Relaxed crystal structures

MgCdGe2As4 (I-4), relaxed in r2SCAN+rVV10:
{"group": "I-4", "cell": {"a": 5.949, "c": 11.142}, "sites": [["Mg", "2a", 0, 0, 0], ["Cd", "2c", 0, 0.5, 0.25], ["Ge", "2b", 0, 0, 0.5], ["Ge", "2d", 0, 0.5, 0.75], ["As", "8g", 0.2232, 0.2532, 0.6232]]}

Cd2Ge2As3P (C2), relaxed in r2SCAN+rVV10:
{"group": "C2", "cell": {"a": 12.538, "b": 5.921, "c": 5.879, "beta": 117.47}, "sites": [["Cd", "4c", 0.1205, 0, 0.8608], ["Ge", "4c", 0.1236, 0.5125, 0.3781], ["As", "2a", 0, 0.2878, 0], ["As", "4c", 0.2505, 0.2608, 0.7244], ["P", "2b", 0, 0.7225, 0.5]]}

Ag2CdGeTe2Se2 (C2), relaxed in r2SCAN+rVV10:
{"group": "C2", "cell": {"a": 13.625, "b": 6.096, "c": 6.067, "beta": 115.02}, "sites": [["Ag", "4c", 0.2481, 0, 0.2837], ["Cd", "2a", 0, 0.5347, 0], ["Ge", "2b", 0, 0.0522, 0.5], ["Te", "4c", 0.1307, 0.7986, 0.8459], ["Se", "4c", 0.114, 0.2608, 0.3693]]}

Ag2CdGeTe2Se2 (C2), relaxed in r2SCAN+rVV10:
{"group": "C2", "cell": {"a": 8.859, "b": 11.848, "c": 6.183, "beta": 134.83}, "sites": [["Ag", "2a", 0, 0, 0], ["Ge", "2a", 0, 0.5053, 0], ["Ag", "2b", 0, 0.7776, 0.5], ["Cd", "2b", 0, 0.2678, 0.5], ["Te", "4c", 0.2673, 0.1294, 0.015], ["Se", "4c", 0.7255, 0.8918, 0.4527]]}

CdSnGeAsP (P1), relaxed in r2SCAN+rVV10:
{"group": "P1", "cell": {"a": 3.887, "b": 5.057, "c": 6.551, "alpha": 112.57, "beta": 90.17, "gamma": 91.12}, "sites": [["Cd", "1a", 0, 0, 0], ["Sn", "1a", 0.7546, 0.5143, 0.3229], ["Ge", "1a", 0.2525, 0.2262, 0.7191], ["As", "1a", 0.2636, 0.8704, 0.3349], ["P", "1a", 0.7618, 0.5158, 0.7169]]}

CdSnGeAsP (I41md), relaxed in r2SCAN+rVV10:
{"group": "I4_1md", "cell": {"a": 4.157, "c": 30.162}, "sites": [["Cd", "4a", 0, 0, 0], ["As", "4a", 0, 0, 0.8039], ["Ge", "4a", 0, 0, 0.5986], ["Sn", "4a", 0, 0, 0.4017], ["P", "4a", 0, 0, 0.2008]]}

Cu2CdGeSe3S (Cm), relaxed in r2SCAN+rVV10:
{"group": "Cm", "cell": {"a": 8.02, "b": 8.041, "c": 6.726, "beta": 126.14}, "sites": [["Cu", "4b", 0, 0.2355, 0], ["Cd", "2a", 0.4876, 0, 0.4771], ["Ge", "2a", 1, 0, 0.4833], ["Se", "2a", 0.6305, 0, 0.2088], ["Se", "4b", 0.1313, 0.2319, 0.7576], ["S", "2a", 0.0936, 0, 0.2239]]}

Cu2CdGeTeSe3 (Cm), relaxed in r2SCAN+rVV10:
{"group": "Cm", "cell": {"a": 8.29, "b": 8.259, "c": 6.937, "beta": 125.91}, "sites": [["Cu", "4b", 0, 0.2365, 0], ["Cd", "2a", 0.4921, 0, 0.4749], ["Ge", "2a", 0.978, 0, 0.4824], ["Te", "2a", 0.3632, 0, 0.7678], ["Se", "2a", 0.8868, 0, 0.7536], ["Se", "4b", 0.3545, 0.2704, 0.2157]]}
